Relaxed structures: Fm-3m VH2(111) on R-3c InF3(0001)

6 cells of VH2(111) on 2 of InF3(0001), with [1-21] along [11-20]; the film is strained by −0.8% and −0.8% in the plane and +0.4% along its normal. The learned potential PET-MAD placed the film on the substrate, for up to three pairs of terminations. DFT then relaxed up to 6 Å on each side of the interface, with the rest of the substrate held and the rest of the film rigid, and the same atoms of each slab alone.

The interface (48 F, 48 H, 16 In and 24 V atoms), relaxed in r2SCAN+rVV10:
136
Lattice="-2.5413 4.4017 0 -7.6241 -4.4017 0 0 0 40.96" pbc="T T F"
F -7.574 -0.059 6.669
F -2.084 1.088 6.771
F -2.796 3.577 6.775
F -6.876 -2.542 6.928
F -5.333 1.786 6.908
F -4.351 -0.766 7.085
In -8.661 -1.655 7.521
In -2.245 -0.776 7.619
In -4.901 -2.673 7.675
F -8.604 -0.086 9.022
F -5.869 -1.537 9.209
F -0.878 1.467 9.18
F -3.448 3.019 9.168
F -3.274 -0.027 9.315
F -6.116 1.396 9.287
In -5.061 -0.015 10.393
In -0.014 0.021 10.438
F -6.756 -2.97 11.641
F -4.277 -1.467 11.641
F -6.756 0.036 11.641
F -1.673 0.036 11.641
F -4.215 1.431 11.641
F -1.736 2.934 11.641
In -5.083 -2.934 12.876
In -2.541 1.467 12.876
F -5.951 -1.503 14.111
F -8.43 0 14.111
F -3.347 0 14.111
F -5.951 1.503 14.111
F -0.868 1.503 14.111
F -3.409 2.898 14.111
In -7.624 -1.467 15.346
In -2.541 -1.467 15.346
F -6.819 -2.934 16.581
F -9.297 -1.431 16.581
F -4.215 -1.431 16.581
F -6.756 -0.036 16.581
F -1.673 -0.036 16.581
F -4.277 1.467 16.581
In -5.083 0 17.816
In 0 0 17.816
F -5.888 -1.467 19.051
F -8.492 0.036 19.051
F -3.409 0.036 19.051
F -5.951 1.431 19.051
F -0.868 1.431 19.051
F -3.347 2.934 19.051
In -2.531 1.442 20.229
In -5.086 -2.881 20.36
F -7.052 -2.862 21.108
F -3.777 -1.564 21.419
F -1.549 0.165 21.55
F -7.062 -0.031 21.612
F -4.113 1.304 21.587
F -1.983 2.899 21.644
In -7.839 -1.713 22.688
In -4.599 2.97 22.72
F -5.764 -2.009 22.926
F -3.103 -0.039 23.908
F -5.678 1.603 23.914
In -5.184 -0.456 24.142
F -8.241 -3.04 24.189
F -7.958 -0.239 24.18
F -3.148 2.885 24.182
H -6.397 -2.872 25.653
H -9.044 -1.492 25.772
H -3.967 -1.534 25.82
H -1.458 -0.026 25.765
H -3.973 1.421 25.791
H -6.463 -0.037 25.899
V -8.161 -2.962 26.277
V -8.178 -0.027 26.309
V -3.121 2.911 26.301
V -3.109 -0.027 26.435
V -5.62 -1.501 26.526
V -5.641 1.446 26.478
H -7.348 -1.499 26.932
H -9.875 -0.021 26.863
H -2.236 1.457 26.895
H -4.792 -0.027 27.039
H -7.345 1.41 26.991
H -4.786 2.916 26.952
H -8.184 -2.959 28.092
H -8.19 -0.037 28.119
H -3.091 2.914 28.104
H -3.097 -0.024 28.182
H -5.633 1.425 28.219
H -5.641 -1.495 28.269
V -9.883 -0.021 28.706
V -2.245 1.45 28.714
V -4.781 2.911 28.74
V -7.359 -1.498 28.751
V -4.78 -0.027 28.808
V -7.335 1.418 28.779
H -6.504 -2.967 29.364
H -9.049 -1.485 29.352
H -3.934 -1.507 29.378
H -6.491 -0.047 29.377
H -1.4 -0.014 29.354
H -3.927 1.454 29.368
H -7.331 -1.503 30.572
H -9.873 -0.036 30.572
H -4.79 -0.036 30.572
H -7.331 1.431 30.572
H -2.249 1.431 30.572
H -4.79 2.899 30.572
V -6.484 -2.972 31.175
V -9.025 -1.504 31.175
V -3.942 -1.504 31.175
V -6.484 -0.037 31.175
V -1.401 -0.037 31.175
V -3.942 1.43 31.175
H -8.179 -2.97 31.793
H -5.638 -1.502 31.793
H -8.179 -0.035 31.793
H -3.096 -0.035 31.793
H -5.638 1.432 31.793
H -3.096 2.899 31.793
H -6.491 -2.969 32.994
H -9.033 -1.502 32.994
H -3.95 -1.502 32.994
H -6.491 -0.034 32.994
H -1.409 -0.034 32.994
H -3.95 1.433 32.994
V -8.184 -2.968 33.533
V -5.643 -1.501 33.533
V -8.184 -0.033 33.533
V -3.101 -0.033 33.533
V -5.643 1.434 33.533
V -3.101 2.901 33.533
H -7.337 -1.498 34.314
H -9.879 -0.031 34.314
H -4.796 -0.031 34.314
H -7.337 1.436 34.314
H -2.255 1.436 34.314
H -4.796 2.903 34.314

The strained slab of Fm-3m VH2(111) alone (48 H and 24 V atoms), relaxed in r2SCAN+rVV10:
72
Lattice="-2.5413 4.4017 0 -7.6241 -4.4017 0 0 0 22.4" pbc="T T F"
H -6.499 -2.942 6.79
H -9.04 -1.475 6.79
H -3.957 -1.475 6.79
H -6.499 -0.007 6.79
H -1.416 -0.007 6.79
H -3.957 1.46 6.79
V -8.193 -2.941 7.624
V -5.652 -1.474 7.624
V -8.193 -0.007 7.624
V -3.11 -0.007 7.624
V -5.652 1.46 7.624
V -3.11 2.927 7.624
H -7.346 -1.474 8.168
H -9.888 -0.007 8.168
H -4.805 -0.006 8.168
H -7.346 1.461 8.168
H -2.263 1.46 8.168
H -4.805 2.928 8.168
H -8.189 -2.947 9.374
H -5.648 -1.48 9.374
H -8.189 -0.013 9.374
H -3.106 -0.013 9.374
H -5.648 1.455 9.374
H -3.106 2.922 9.374
V -7.343 -1.478 9.989
V -9.884 -0.011 9.989
V -4.802 -0.011 9.989
V -7.343 1.456 9.989
V -2.26 1.456 9.989
V -4.801 2.924 9.989
H -6.496 -2.944 10.598
H -9.038 -1.477 10.598
H -3.955 -1.477 10.598
H -6.496 -0.01 10.598
H -1.414 -0.01 10.598
H -3.955 1.458 10.598
H -7.339 -1.483 11.804
H -9.881 -0.016 11.804
H -4.798 -0.016 11.804
H -7.339 1.451 11.804
H -2.257 1.451 11.804
H -4.798 2.919 11.804
V -6.492 -2.952 12.407
V -9.033 -1.485 12.407
V -3.95 -1.485 12.407
V -6.492 -0.017 12.407
V -1.409 -0.017 12.407
V -3.95 1.45 12.407
H -8.187 -2.95 13.025
H -5.646 -1.483 13.025
H -8.187 -0.015 13.025
H -3.104 -0.015 13.025
H -5.646 1.452 13.025
H -3.104 2.919 13.025
H -6.499 -2.949 14.226
H -9.041 -1.482 14.226
H -3.958 -1.482 14.226
H -6.499 -0.014 14.226
H -1.417 -0.015 14.226
H -3.958 1.453 14.226
V -8.192 -2.948 14.765
V -5.651 -1.481 14.765
V -8.192 -0.014 14.765
V -3.109 -0.014 14.765
V -5.651 1.454 14.765
V -3.109 2.921 14.765
H -7.346 -1.479 15.546
H -9.887 -0.011 15.546
H -4.804 -0.011 15.546
H -7.346 1.456 15.546
H -2.263 1.456 15.546
H -4.804 2.923 15.546
